Relaxed structures: Pm-3m Ba3SnO(111) on Fm-3m Au(111)

1 cell of Ba3SnO(111) on 7 of Au(111), with [01-1] along [2-31]; the film is strained by +0.0% and +0.0% in the plane and +0.1% along its normal. The learned potential PET-MAD placed the film on the substrate, for up to three pairs of terminations. DFT then relaxed up to 6 Å on each side of the interface, with the rest of the substrate held and the rest of the film rigid, and the same atoms of each slab alone.

The interface (35 Au, 12 Ba, 4 O and 4 Sn atoms), relaxed in r2SCAN+rVV10:
55
Lattice="-1.4537 7.5535 0 -5.8147 -5.0357 0 0 0 35.84" pbc="T T F"
Au -5.813 -3.36 6.636
Au -4.359 -0.842 6.636
Au -1.452 -0.842 6.636
Au -5.813 1.676 6.636
Au -2.906 1.676 6.636
Au -4.359 4.194 6.636
Au -1.452 4.194 6.636
Au -4.361 -2.522 9.064
Au -5.814 -0.004 9.064
Au -2.907 -0.004 9.064
Au -4.361 2.514 9.064
Au -1.454 2.514 9.064
Au -2.907 5.032 9.064
Au -1.453 7.55 9.064
Au -5.815 -1.679 11.435
Au -2.907 -1.679 11.435
Au -4.361 0.839 11.435
Au -1.454 0.839 11.435
Au -5.815 3.357 11.435
Au -2.907 3.357 11.435
Au -1.454 5.875 11.435
Au -1.456 -0.831 13.686
Au -5.816 -3.301 13.819
Au -4.393 -0.845 13.836
Au -5.771 1.628 13.828
Au -2.878 1.75 13.836
Au -4.435 4.199 13.822
Au -1.417 4.184 13.813
Au -0.046 0.034 16.017
Au -2.861 5.075 16.021
Au -2.884 -0.044 16.051
Au -4.361 2.56 16.291
Au -4.366 -2.524 16.521
Au -5.78 0.085 16.548
Au -1.501 2.547 16.541
Sn -5.841 -1.605 18.899
Ba -3.126 0.815 18.993
Ba -6.586 2.392 18.984
Ba -3.484 4.607 18.99
O -4.396 2.61 20.453
Sn -1.481 -0.754 21.981
Ba -4.302 -3.198 22.129
Ba -5.222 0.551 22.132
Ba -2.184 2.917 22.128
O -5.845 -1.585 23.615
Sn -4.389 2.611 25.101
Ba -3.654 -1.158 25.236
Ba -0.76 1.336 25.244
Ba -1.495 5.143 25.24
O -1.487 -0.748 26.691
Sn -5.847 -1.588 28.114
Ba -2.943 0.939 28.531
Ba -6.581 2.189 28.533
Ba -3.672 4.709 28.523
O -4.403 2.612 29.206

The strained slab of Pm-3m Ba3SnO(111) alone (12 Ba, 4 O and 4 Sn atoms), relaxed in r2SCAN+rVV10:
20
Lattice="-1.4537 7.5535 0 -5.8147 -5.0357 0 0 0 24" pbc="T T F"
Ba -3.039 0.89 6.87
Ba -6.558 2.305 6.869
Ba -3.576 4.645 6.87
Sn -5.845 -1.595 6.952
O -4.392 2.61 8.176
Sn -1.485 -0.743 9.682
Ba -4.378 -3.217 10.03
Ba -5.172 0.505 10.025
Ba -2.184 2.991 10.03
O -5.848 -1.584 11.514
Sn -4.392 2.612 12.999
Ba -3.656 -1.157 13.135
Ba -0.762 1.337 13.143
Ba -1.497 5.144 13.139
O -1.489 -0.747 14.59
Sn -5.85 -1.587 16.013
Ba -2.946 0.94 16.43
Ba -6.584 2.19 16.432
Ba -3.674 4.71 16.422
O -4.405 2.613 17.105

The interface (35 Au, 12 Ba, 4 O and 4 Sn atoms), relaxed in r2SCAN+rVV10:
55
Lattice="-1.4537 7.5535 0 -5.8147 -5.0357 0 0 0 35.84" pbc="T T F"
Au -5.813 -3.36 6.948
Au -4.359 -0.842 6.948
Au -1.452 -0.842 6.948
Au -5.813 1.676 6.948
Au -2.906 1.676 6.948
Au -4.359 4.194 6.948
Au -1.452 4.194 6.948
Au -4.361 -2.522 9.376
Au -5.814 -0.004 9.376
Au -2.907 -0.004 9.376
Au -4.361 2.514 9.376
Au -1.454 2.514 9.376
Au -2.907 5.032 9.376
Au -1.453 7.55 9.376
Au -5.815 -1.679 11.747
Au -2.907 -1.679 11.747
Au -4.361 0.839 11.747
Au -1.454 0.839 11.747
Au -5.815 3.357 11.747
Au -2.907 3.357 11.747
Au -1.454 5.875 11.747
Au -1.419 -0.792 14.041
Au -5.804 -3.406 14.133
Au -4.372 -0.816 14.09
Au -4.376 4.146 14.055
Au -1.373 4.188 14.094
Au -5.826 1.666 14.241
Au -2.953 1.71 14.151
Au -2.871 5.067 16.245
Au -4.296 -2.54 16.409
Au -2.889 -0.053 16.421
Au -1.417 2.515 16.482
Au -5.808 -0.017 16.844
Au -4.317 2.47 16.768
Au -5.814 -5 16.872
Ba -2.909 4.452 19.198
Sn -5.805 1.722 19.263
Ba -5.071 -2.171 19.438
Ba -2.353 0.501 19.466
O -1.541 2.637 19.506
O -2.74 -1.883 21.366
Ba -4.781 3.404 22.458
Ba -1.921 6.131 22.505
Ba -4.134 -0.451 22.888
Sn -1.236 2.236 23.041
O -5.646 1.467 24.321
Ba -5.636 -4.42 25.836
Ba -6.363 -0.608 25.837
Ba -3.482 1.884 25.828
Sn -2.738 -1.889 26.06
O -1.282 2.303 27.691
Ba -4.92 -2.318 28.945
Sn -5.642 1.467 28.876
Ba -2.728 3.979 28.944
Ba -2.011 0.217 28.954

The strained slab of Pm-3m Ba3SnO(111) alone (12 Ba, 4 O and 4 Sn atoms), relaxed in r2SCAN+rVV10:
20
Lattice="-1.4537 7.5535 0 -5.8147 -5.0357 0 0 0 24" pbc="T T F"
O -1.482 2.628 6.882
Ba -2.893 4.383 7.133
Ba -5.104 -2.138 7.699
Ba -2.206 0.561 7.769
Sn -5.724 1.604 7.965
O -2.776 -1.789 9.34
Ba -4.856 3.602 10.728
Ba -2.016 6.115 10.738
Ba -4.205 -0.212 10.897
Sn -1.263 2.332 11.087
O -5.651 1.52 12.487
Ba -5.641 -4.367 14.003
Ba -6.368 -0.556 14.003
Ba -3.486 1.936 13.994
Sn -2.742 -1.836 14.227
O -1.286 2.355 15.857
Sn -5.646 1.52 17.043
Ba -4.924 -2.266 17.111
Ba -2.016 0.269 17.12
Ba -2.732 4.032 17.111
